Relaxed point defects in ZnGeN2 (Pna21)

Each is one defect in a periodic cell, named by the atoms that it adds and removes. Nearby atoms may have rearranged, and its site needn't be the most stable one. Unless it was free, the lattice is the bulk crystal's, which may come from another functional.

N in place of one Ge atom (Ge15N33Zn16, charge -5), loosely relaxed in r2SCAN+rVV10:
64
Lattice="-5.4332 -6.4088 5.1766 5.4332 -6.4088 5.1766 -5.4332 6.4088 5.1766" pbc="T T T"
Zn -0.47 -0.744 2.631
N -3.058 0.734 4.434
N -0.369 -3.962 4.464
N -3.024 -2.452 4.564
N -0.556 -0.906 4.643
Zn 0.435 -5.663 5.168
Zn -4.988 -5.493 5.226
Zn 3.249 -3.942 5.196
Ge 0.368 -2.417 5.202
N -4.219 -1.692 5.168
Ge -2.376 -0.833 5.222
Zn -4.946 0.64 5.198
Zn -2.316 2.404 5.193
Ge -5.032 4.016 5.209
Zn -2.287 -4.077 5.274
N -4.671 -2.223 6.339
N -2.424 -7.152 7.03
N 3.073 -7.156 7.061
N 0.332 -2.539 7.071
N -2.259 -0.697 7.097
N -5.103 3.916 7.078
N 0.53 -5.559 7.172
N -4.949 -5.496 7.225
N 3.211 -4.111 7.189
N -4.905 0.863 7.218
N -2.249 2.314 7.205
N -2.189 -4.154 7.279
Zn -5.78 -1.049 7.582
Ge -5.775 -3.726 7.721
Zn 2.22 -8.859 7.793
Zn -3.188 -8.83 7.8
Zn -0.454 -7.301 7.792
Ge -3.201 -5.634 7.831
Ge 2.309 -5.603 7.757
Ge -0.42 -4.09 7.824
Zn -3.28 -2.413 7.761
Zn -0.417 -0.815 7.819
Ge -3.135 0.781 7.799
Ge -5.857 2.358 7.774
N -0.876 -6.753 9.524
N -0.446 -10.432 9.595
N -8.511 0.678 9.643
N -3.332 -5.65 9.691
N -0.353 -3.903 9.672
N -3.116 0.686 9.66
N -3.302 -8.712 9.808
N -5.906 -3.972 9.754
N -8.711 -2.318 9.779
N -3.225 -2.349 9.829
N -5.969 -0.925 9.769
N -0.518 -0.879 9.836
Ge -2.37 -7.147 10.333
Zn -2.262 -4.079 10.329
Ge -5.042 -2.469 10.338
Zn -5.138 -5.618 10.411
Ge -7.735 -0.835 10.358
Ge -2.301 -0.819 10.374
N -2.356 -7.156 12.225
N -5.073 -2.527 12.215
N -4.894 -5.557 12.401
N -2.183 -4.141 12.362
Zn -3.162 -8.858 12.92
Ge -3.133 -5.638 12.959
Ge -5.879 -4.043 13.01

N in place of one Ge atom (Ge15N33Zn16, charge -7), loosely relaxed in r2SCAN+rVV10:
64
Lattice="-5.4332 -6.4088 5.1766 5.4332 -6.4088 5.1766 -5.4332 6.4088 5.1766" pbc="T T T"
Zn -0.51 -0.791 2.721
N -2.379 -2.563 4.191
N -3.017 0.707 4.4
N -0.2 -4.037 4.514
N -0.532 -0.855 4.735
Ge -2.516 -1.008 5.15
Zn 0.514 -5.703 5.203
Zn -4.988 -5.491 5.24
Zn 3.236 -3.939 5.182
Ge 0.344 -2.404 5.208
Zn -4.992 0.611 5.206
Zn -2.332 2.353 5.197
Ge -5.031 4.009 5.226
Zn -2.27 -4.09 5.254
N -4.371 -1.27 5.39
N -4.764 -2.02 6.428
N -2.422 -7.195 7.037
N 3.079 -7.136 7.019
N 0.34 -2.561 7.087
N -2.261 -0.75 7.1
N -5.124 3.91 7.091
N -4.935 -5.601 7.226
N 0.56 -5.572 7.185
N 3.244 -4.09 7.166
N -2.267 2.288 7.213
N -2.192 -4.187 7.261
N -4.951 0.912 7.252
Zn 2.168 -8.871 7.74
Ge -5.685 -3.735 7.68
Zn -3.32 -2.439 7.749
Zn -5.846 -0.96 7.716
Zn -3.216 -8.857 7.811
Zn -0.41 -7.33 7.792
Ge 2.352 -5.589 7.754
Ge -0.418 -4.117 7.823
Zn -0.439 -0.839 7.797
Ge -3.168 0.728 7.759
Ge -3.189 -5.675 7.861
Ge -5.912 2.394 7.853
N -1.033 -6.568 9.364
N -0.434 -10.401 9.611
N -8.513 0.661 9.639
N -3.074 0.671 9.63
N -3.399 -5.608 9.72
N -5.936 -3.95 9.74
N -0.348 -3.895 9.666
N -3.3 -8.699 9.816
N -3.215 -2.353 9.837
N -8.708 -2.337 9.787
N -5.98 -0.905 9.817
N -0.492 -0.885 9.824
Ge -2.409 -7.112 10.318
Zn -2.249 -4.09 10.309
Ge -5.045 -2.47 10.3
Zn -5.193 -5.584 10.445
Ge -7.753 -0.847 10.378
Ge -2.273 -0.821 10.355
N -2.389 -7.162 12.218
N -5.098 -2.55 12.185
N -2.183 -4.201 12.301
N -4.916 -5.554 12.434
Zn -3.155 -8.873 12.92
Ge -3.147 -5.637 12.953
Ge -5.902 -4.053 13.02

N in place of one Ge atom (Ge15N33Zn16, charge -4, atomic moments summing to 0.7 μB), loosely relaxed in r2SCAN+rVV10:
64
Lattice="-5.4332 -6.4088 5.1766 5.4332 -6.4088 5.1766 -5.4332 6.4088 5.1766" pbc="T T T"
Zn -0.457 -0.767 2.593
N -3.061 0.699 4.448
N -0.388 -3.958 4.466
N -0.484 -0.916 4.608
N -3.077 -2.342 4.657
Zn 0.43 -5.667 5.155
Zn -5.005 -5.529 5.222
Zn -2.304 -4.043 5.247
Zn 3.252 -3.961 5.205
Ge 0.404 -2.439 5.201
N -4.355 -1.764 5.203
Ge -2.236 -0.791 5.202
Zn -4.957 0.613 5.198
Zn -2.334 2.403 5.197
Ge -5.034 4.007 5.2
N -4.573 -2.054 6.462
N -2.423 -7.151 7.014
N 3.067 -7.179 7.058
N 0.328 -2.544 7.068
N -2.232 -0.658 7.068
N -5.091 3.911 7.068
N 0.527 -5.567 7.16
N -4.951 -5.513 7.225
N 3.195 -4.138 7.207
N -4.91 0.869 7.219
N -2.243 2.321 7.203
N -2.182 -4.162 7.258
Zn -5.836 -0.991 7.605
Zn -3.145 -2.421 7.736
Zn 2.206 -8.852 7.848
Zn -3.182 -8.828 7.791
Zn -0.474 -7.305 7.773
Ge -3.197 -5.639 7.821
Ge 2.292 -5.634 7.759
Ge -0.415 -4.103 7.821
Ge -5.826 -3.804 7.768
Zn -0.399 -0.809 7.829
Ge -3.137 0.794 7.792
Ge -5.857 2.368 7.771
N -0.89 -6.742 9.494
N -0.436 -10.439 9.616
N -8.517 0.692 9.639
N -3.327 -5.641 9.682
N -0.352 -3.916 9.669
N -5.976 -0.938 9.747
N -3.121 0.68 9.655
N -3.279 -8.731 9.803
N -5.917 -3.982 9.757
N -3.255 -2.352 9.777
N -8.714 -2.318 9.768
N -0.539 -0.897 9.831
Ge -2.372 -7.147 10.316
Zn -2.266 -4.069 10.331
Ge -5.051 -2.473 10.347
Ge -7.746 -0.83 10.344
Zn -5.11 -5.609 10.425
Ge -2.32 -0.834 10.367
N -2.37 -7.153 12.214
N -5.069 -2.534 12.222
N -4.895 -5.552 12.404
N -2.195 -4.117 12.376
Zn -3.163 -8.865 12.916
Ge -3.136 -5.63 12.954
Ge -5.883 -4.044 13.025

N in place of one Ge atom (Ge15N33Zn16, charge -6, atomic moments summing to 0.7 μB), loosely relaxed in r2SCAN+rVV10:
64
Lattice="-5.4332 -6.4088 5.1766 5.4332 -6.4088 5.1766 -5.4332 6.4088 5.1766" pbc="T T T"
Zn -0.522 -0.814 2.71
N -2.514 -2.554 4.239
N -3.041 0.686 4.407
N -0.24 -4.02 4.5
N -0.544 -0.869 4.718
Zn 0.502 -5.688 5.178
Zn -4.994 -5.51 5.223
Zn -2.267 -4.103 5.239
Zn 3.234 -3.952 5.184
Ge 0.35 -2.406 5.201
Ge -2.502 -1.001 5.18
Zn -5.002 0.643 5.189
Zn -2.325 2.335 5.194
Ge -5.03 4.004 5.213
N -4.361 -1.216 5.598
N -4.697 -1.838 6.696
N -2.417 -7.195 7.012
N 3.074 -7.153 7.004
N 0.346 -2.563 7.076
N -2.214 -0.728 7.109
N -5.114 3.921 7.078
N -4.944 -5.63 7.217
N 0.55 -5.574 7.163
N -2.188 -4.202 7.249
N 3.238 -4.124 7.179
N -4.937 0.943 7.241
N -2.249 2.293 7.209
Zn 2.186 -8.872 7.717
Zn -0.433 -7.319 7.747
Ge -5.724 -3.848 7.697
Zn -5.949 -0.815 7.739
Zn -3.209 -8.858 7.799
Ge -3.192 -5.689 7.841
Ge 2.332 -5.622 7.753
Ge -0.412 -4.116 7.809
Zn -3.19 -2.477 7.762
Zn -0.401 -0.827 7.793
Ge -3.152 0.735 7.756
Ge -5.9 2.41 7.832
N -0.991 -6.637 9.376
N -0.416 -10.373 9.641
N -8.516 0.652 9.624
N -3.079 0.675 9.626
N -3.383 -5.629 9.7
N -5.924 -3.951 9.7
N -0.359 -3.898 9.653
N -3.299 -8.715 9.808
N -8.704 -2.357 9.776
N -3.231 -2.355 9.812
N -5.977 -0.924 9.783
N -0.495 -0.891 9.814
Ge -2.4 -7.134 10.302
Zn -2.256 -4.097 10.299
Ge -5.044 -2.479 10.314
Ge -2.278 -0.822 10.338
Zn -5.182 -5.598 10.432
Ge -7.758 -0.86 10.353
N -2.416 -7.16 12.206
N -5.099 -2.549 12.181
N -2.177 -4.19 12.295
N -4.917 -5.528 12.421
Zn -3.156 -8.887 12.911
Ge -3.156 -5.621 12.94
Ge -5.896 -4.038 13.044

Ge in place of one N atom (Ge17N31Zn16, charge +1, atomic moments summing to 1.4 μB), loosely relaxed in r2SCAN+rVV10:
64
Lattice="-5.4332 -6.4088 5.1766 5.4332 -6.4088 5.1766 -5.4332 6.4088 5.1766" pbc="T T T"
Zn -0.723 -1.161 2.738
N -0.348 -3.918 4.464
N -3.07 0.723 4.46
N -3.231 -2.323 4.632
N -0.537 -0.9 4.669
Zn 0.468 -5.601 5.194
Zn -2.241 -4.003 5.191
Zn 3.163 -3.983 5.186
Ge -5.008 -2.405 5.183
Ge 0.446 -2.409 5.198
Ge -2.322 -0.796 5.215
Zn -4.969 0.798 5.176
Zn -2.303 2.421 5.201
Ge -5.003 4.007 5.196
N 3.005 -7.119 7.032
Ge -5.061 -5.709 7.041
N 0.353 -2.454 7.047
N -2.186 -7.191 7.053
N -5.077 -2.447 7.051
N -2.379 -0.722 7.066
N -5.051 3.878 7.057
N 0.526 -5.506 7.206
N -2.13 -4.079 7.207
N 3.07 -3.972 7.213
N -4.893 0.876 7.193
N -2.214 2.319 7.199
Zn -0.486 -0.795 7.702
Zn -3.154 -8.792 7.769
Zn 2.242 -8.846 7.792
Zn -0.347 -7.216 7.791
Ge -2.908 -5.658 7.811
Ge 2.28 -5.565 7.78
Ge -0.375 -3.983 7.781
Ge -6.056 -3.826 7.82
Zn -3.176 -2.439 7.768
Zn -5.876 -0.764 7.773
Ge -3.134 0.808 7.785
Ge -5.832 2.354 7.783
N -0.396 -10.292 9.585
N -0.335 -3.917 9.642
N -8.454 0.725 9.59
N -3.072 0.732 9.644
N -3.022 -5.686 9.678
N -5.84 -3.874 9.673
N -0.552 -0.933 9.746
N -3.234 -8.706 9.781
N -0.496 -7.299 9.799
N -8.672 -2.277 9.822
N -3.23 -2.322 9.781
N -5.925 -0.869 9.774
Zn 0.454 -12.045 9.878
Zn -4.963 -5.592 10.3
Ge -2.316 -0.802 10.343
Ge -2.263 -7.228 10.372
Zn -2.227 -3.979 10.354
Ge -4.993 -2.372 10.359
Ge -7.683 -0.791 10.368
N -2.327 -7.121 12.225
N -5.023 -2.488 12.211
N -4.903 -5.505 12.379
N -2.163 -4.065 12.37
Ge -3.097 -5.584 12.894
Ge -5.874 -3.972 12.891
Zn -3.25 -8.71 12.991

Ge in place of one N atom (Ge17N31Zn16, charge +3), relaxed in r2SCAN+rVV10:
64
Lattice="-5.4332 -6.4088 5.1766 5.4332 -6.4088 5.1766 -5.4332 6.4088 5.1766" pbc="T T T"
Zn -0.75 -1.268 2.79
N -0.351 -3.913 4.471
N -3.074 0.739 4.476
N -3.219 -2.307 4.624
N -0.522 -0.874 4.663
Zn 0.466 -5.602 5.191
Zn -2.234 -3.986 5.195
Zn 3.147 -3.976 5.189
Ge -4.995 -2.383 5.175
Ge 0.448 -2.41 5.209
Ge -2.322 -0.779 5.222
Zn -4.978 0.806 5.173
Zn -2.29 2.423 5.203
Ge -4.977 3.988 5.209
Ge -5.186 -5.776 6.909
N -2.191 -7.222 7.047
N -5.055 -2.483 7.043
N 3.085 -7.056 7.054
N 0.306 -2.459 7.058
N -2.371 -0.728 7.078
N -5.031 3.881 7.072
N 0.512 -5.516 7.204
N -2.192 -4.12 7.207
N 3.031 -3.948 7.214
N -4.882 0.871 7.186
N -2.201 2.316 7.195
Zn -0.493 -0.793 7.715
Zn -3.138 -8.819 7.788
Zn 2.253 -8.842 7.787
Zn -0.351 -7.22 7.79
Ge -2.932 -5.721 7.792
Ge 2.253 -5.536 7.806
Ge -0.412 -4.003 7.78
Ge -6.112 -3.787 7.806
Zn -3.166 -2.444 7.779
Zn -5.867 -0.771 7.763
Ge -3.125 0.807 7.787
Ge -5.818 2.338 7.796
N -0.396 -10.282 9.609
N -3.062 -5.698 9.65
N -5.814 -3.896 9.638
N -0.353 -3.899 9.64
N -8.43 0.727 9.611
N -3.068 0.742 9.647
N -3.238 -8.709 9.79
N -0.501 -7.29 9.797
N -8.664 -2.284 9.809
N -3.201 -2.309 9.794
N -5.917 -0.879 9.761
N -0.503 -0.869 9.876
Zn -2.237 -3.993 10.345
Ge -4.975 -2.374 10.338
Ge -2.27 -7.232 10.366
Zn -4.963 -5.59 10.351
Ge -7.668 -0.812 10.361
Ge -2.321 -0.779 10.353
N -2.32 -7.122 12.22
N -5.001 -2.476 12.198
N -4.89 -5.499 12.444
N -2.146 -4.053 12.365
Ge -3.055 -5.577 12.894
Ge -5.874 -3.945 12.893
Zn -3.29 -8.687 12.983
Zn -4.937 -5.604 14.869
